Relaxed surfaces of IrO2 (P42/mnm)

Miller indices refer to the conventional cell with roughly a = 4.5 Å, c = 3.2 Å. A slab's termination, or an adsorbate's site, needn't be the most stable one. Unless it was free, the lattice is the bulk crystal's, which may come from another functional.

A (211) slab (14 Ir and 28 O atoms), relaxed in r2SCAN with the first 14 atoms held:
42
Lattice="5.4892 0 0 1.8464 6.8451 0 0 0 25.7824" pbc="T T F"
O 0.714 1.268 10.799
O 3.459 0.923 11.197
O 3.902 5.895 11.845
O 6.646 5.55 12.243
Ir 1.846 0.963 12.368
Ir 2.77 4.385 12.368
O 4.382 3.22 12.494
O 1.638 2.875 12.891
O 5.723 1.002 13.54
O 2.979 0.657 13.937
Ir 5.514 2.914 14.063
Ir 6.438 6.337 14.063
O 2.561 5.172 14.188
O 5.305 4.827 14.585
O 3.894 3.631 6.092
O 3.065 6.385 7.222
Ir 3.623 2.517 7.516
O 6.048 4.325 7.537
Ir 4.261 4.95 7.49
O 2.017 2.016 8.435
O 4.756 1.63 8.839
Ir 0.951 0.446 8.942
Ir 1.781 3.941 8.963
O 4.442 6.19 9.095
O 1.664 5.821 9.554
O 5.703 3.956 10.195
O 2.988 3.592 10.531
Ir 4.596 2.42 10.679
Ir 5.513 5.869 10.689
O 3.902 2.955 15.241
O 1.192 2.614 15.574
Ir 2.765 1.452 15.789
Ir 3.703 4.863 15.791
O 4.432 0.313 15.897
O 3.45 6.788 16.267
O 2.078 4.894 16.915
Ir 6.38 3.369 17.335
O 4.871 4.494 17.261
Ir 0.01 0.023 17.549
O 2.505 2.257 17.528
O 5.366 1.859 17.852
O 7.106 6.205 19.093

A (320) slab (36 Ir and 72 O atoms), relaxed in r2SCAN:
108
Lattice="6.3239 0 0 0 16.1783 0 0 0 25.5204" pbc="T T F"
O 1.581 1.525 7.145
O 4.743 1.588 7.227
O 0.002 5.851 7.261
O 3.16 5.851 7.261
Ir 1.581 15.848 7.608
Ir 3.195 2.609 7.79
Ir 6.291 2.609 7.79
O 1.581 3.758 8.091
O 4.743 3.778 8.128
O 0.061 15.243 8.346
O 3.101 15.243 8.346
Ir 1.581 5.659 8.413
Ir 4.743 5.681 8.421
O 0.002 12.042 8.487
O 3.16 12.042 8.487
O 1.581 7.589 8.736
O 4.743 7.594 8.741
Ir 0.001 8.747 9.094
Ir 3.161 8.747 9.094
O 1.581 9.935 9.256
O 4.743 9.938 9.266
O 0.008 2.023 9.641
O 3.154 2.023 9.641
O 0.001 5.445 9.624
O 3.16 5.445 9.624
Ir 1.581 11.842 9.635
Ir 4.743 11.843 9.631
O 4.743 13.741 10.019
O 1.581 13.737 10.065
Ir 3.168 14.933 10.255
Ir 6.318 14.933 10.255
O 1.581 16.123 10.546
O 4.743 16.128 10.489
O 3.163 11.606 10.843
O 6.323 11.606 10.843
Ir 1.581 1.878 10.871
Ir 4.743 1.877 10.865
O 3.166 8.261 10.952
O 6.319 8.261 10.952
O 1.581 3.804 11.232
O 4.743 3.801 11.243
Ir 0.001 4.988 11.52
Ir 3.161 4.988 11.52
O 1.581 6.169 11.793
O 4.743 6.166 11.795
O 3.164 1.672 12.081
O 6.322 1.672 12.081
Ir 1.581 8.093 12.146
Ir 4.743 8.087 12.158
O 3.169 14.52 12.171
O 6.317 14.52 12.171
O 1.581 10.016 12.491
O 4.743 10.016 12.493
Ir 0 11.2 12.76
Ir 3.162 11.2 12.76
O 1.581 12.385 13.027
O 4.743 12.385 13.029
O 0.007 7.88 13.349
O 3.155 7.88 13.349
O 0.002 4.551 13.439
O 3.16 4.551 13.439
Ir 1.581 14.314 13.363
Ir 4.743 14.308 13.375
O 1.581 0.057 13.725
O 4.743 0.054 13.727
Ir 3.163 1.235 14
Ir 6.323 1.235 14
O 1.581 2.422 14.277
O 4.743 2.419 14.289
Ir 4.743 4.345 14.649
O 0.004 14.14 14.569
O 3.157 14.14 14.569
Ir 1.581 4.346 14.655
O 0.001 10.795 14.677
O 3.161 10.795 14.677
O 1.581 6.273 15.031
O 4.743 6.278 14.975
Ir 0.006 7.468 15.266
Ir 3.156 7.468 15.266
O 1.581 8.659 15.501
O 4.743 8.664 15.455
O 3.163 0.778 15.896
O 6.322 0.778 15.896
O 3.17 4.2 15.879
O 6.316 4.2 15.879
Ir 1.581 10.558 15.889
Ir 4.743 10.559 15.885
O 1.581 12.463 16.255
O 4.743 12.465 16.265
Ir 3.163 13.654 16.426
Ir 6.323 13.654 16.426
O 1.581 14.807 16.779
O 4.743 14.812 16.784
O 3.164 10.358 17.034
O 6.322 10.358 17.034
Ir 1.581 0.541 17.099
Ir 4.743 0.563 17.107
O 3.223 7.158 17.174
O 6.263 7.158 17.174
O 1.581 2.445 17.392
O 4.743 2.465 17.43
Ir 0.033 3.613 17.731
Ir 3.129 3.613 17.731
Ir 4.743 6.553 17.913
O 3.164 0.371 18.259
O 6.322 0.371 18.259
O 1.581 4.635 18.294
O 4.743 4.698 18.376

A (211) slab (28 Ir and 56 O atoms), relaxed in r2SCAN with the first 34 atoms held:
84
Lattice="7.0898 0 0 -2.8592 10.5996 0 0 0 26.18" pbc="T T F"
O 5.66 0.328 10.946
O 4.231 5.628 10.946
Ir -0.019 3.768 11.072
Ir 3.526 3.768 11.072
Ir -1.449 9.068 11.072
Ir 2.096 9.068 11.072
O 2.82 1.907 11.197
O 1.391 7.207 11.197
O 1.772 4.467 11.594
O 0.343 9.767 11.594
O 1.029 0.035 12.243
O -0.401 5.335 12.243
O -0.019 2.595 12.64
O -1.449 7.895 12.64
Ir 2.82 0.735 12.766
Ir 6.365 0.735 12.766
Ir 1.391 6.035 12.766
Ir 4.936 6.035 12.766
O 4.231 4.174 12.891
O 2.801 9.474 12.891
O 4.612 1.435 13.289
O 3.183 6.734 13.289
O 2.439 2.302 13.937
O 1.009 7.602 13.937
O 1.391 4.862 14.335
O -0.039 10.162 14.335
Ir 0.686 3.002 14.46
Ir 4.231 3.002 14.46
Ir -0.744 8.302 14.46
Ir 2.801 8.302 14.46
O -0.019 1.141 14.585
O -1.449 6.441 14.585
O 6.022 3.701 14.983
O 4.593 9.001 14.983
O 4.545 4.67 6.444
O -0.39 9.273 7.239
O 1.324 1.086 7.616
O -0.112 6.214 7.61
Ir -1.178 4.677 7.84
Ir -2.124 9.814 7.794
Ir 1.272 9.857 7.849
O 5.817 2.812 7.892
Ir 3.416 4.741 7.876
O 4.236 8.067 7.86
O 3.149 10.563 8.196
O 3.874 1 8.651
O 2.419 6.083 8.867
O 2.772 3.448 9.242
O 1.471 8.565 9.224
Ir 2.106 1.53 9.337
Ir 5.697 1.57 9.339
Ir 4.189 6.838 9.342
Ir 0.638 6.722 9.354
O -0.007 4.861 9.492
O -1.397 10.279 9.539
O -1.083 7.493 9.875
O 0.373 2.164 9.982
O 5.281 3.083 10.553
O 3.857 8.397 10.565
O 2.432 9.879 15.612
O 3.846 4.557 15.655
O 4.207 1.811 15.989
O 2.854 7.092 15.968
Ir 2.1 5.297 16.182
Ir 5.641 5.259 16.196
Ir 4.215 10.53 16.2
Ir 0.699 10.558 16.183
O 1.27 3.49 16.317
O 0.043 8.649 16.283
O 0.34 6.031 16.656
O 1.792 0.527 16.813
O -0.335 1.529 17.333
O 5.243 6.835 17.322
Ir 1.554 2.229 17.717
Ir 4.94 2.269 17.735
O 5.628 4.029 17.663
Ir 3.454 7.579 17.749
O 4.148 9.321 17.679
O 4.321 0.412 17.911
O 2.804 5.726 17.928
Ir -0.007 7.569 17.95
O 3.208 2.798 18.321
O 1.737 8.159 18.268
O -0.713 7.644 19.496

A (320) slab (18 Ir and 36 O atoms), relaxed in r2SCAN with the first 21 atoms held:
54
Lattice="3.162 0 0 0 16.1783 0 0 0 26.657" pbc="T T F"
O 1.581 13.743 11.224
Ir 0 14.934 11.462
O 1.581 16.124 11.7
O 0 11.584 12.03
Ir 1.581 1.867 12.084
O 0 8.327 12.138
O 1.581 3.787 12.468
Ir 0 4.978 12.706
O 1.581 6.169 12.944
O 0 1.629 13.275
Ir 1.581 8.089 13.329
O 0 14.55 13.382
O 1.581 10.01 13.713
Ir 0 11.2 13.951
O 1.581 12.391 14.189
O 0 7.851 14.519
O 0 4.594 14.627
Ir 1.581 14.312 14.573
O 1.581 0.054 14.957
Ir 0 1.244 15.195
O 1.581 2.435 15.433
O 0 15.757 7.195
O 1.581 11.385 7.297
Ir 0 12.438 7.752
O 1.581 13.652 7.988
Ir 1.581 15.547 8.341
O 0 5.828 8.429
O 1.581 1.305 8.691
Ir 0 2.476 9.026
O 1.581 3.684 9.171
Ir 1.581 5.6 9.568
O 0 12.092 9.643
O 0 15.333 9.554
O 1.581 7.52 9.942
Ir 0 8.694 10.254
O 1.581 9.912 10.354
O 0 5.361 10.782
Ir 1.581 11.821 10.828
O 0 2.109 10.902
Ir 1.581 4.349 15.838
O 0 14.151 15.777
O 0 10.798 15.866
O 1.581 6.259 16.256
Ir 0 7.466 16.395
O 1.581 8.636 16.723
O 0 4.119 16.985
O 0 0.837 17.09
Ir 1.581 10.559 17.076
O 1.581 12.475 17.428
Ir 0 13.678 17.641
O 0 10.344 18.223
O 1.581 14.799 18.165
Ir 1.581 0.57 18.295
O 0 0.582 19.435
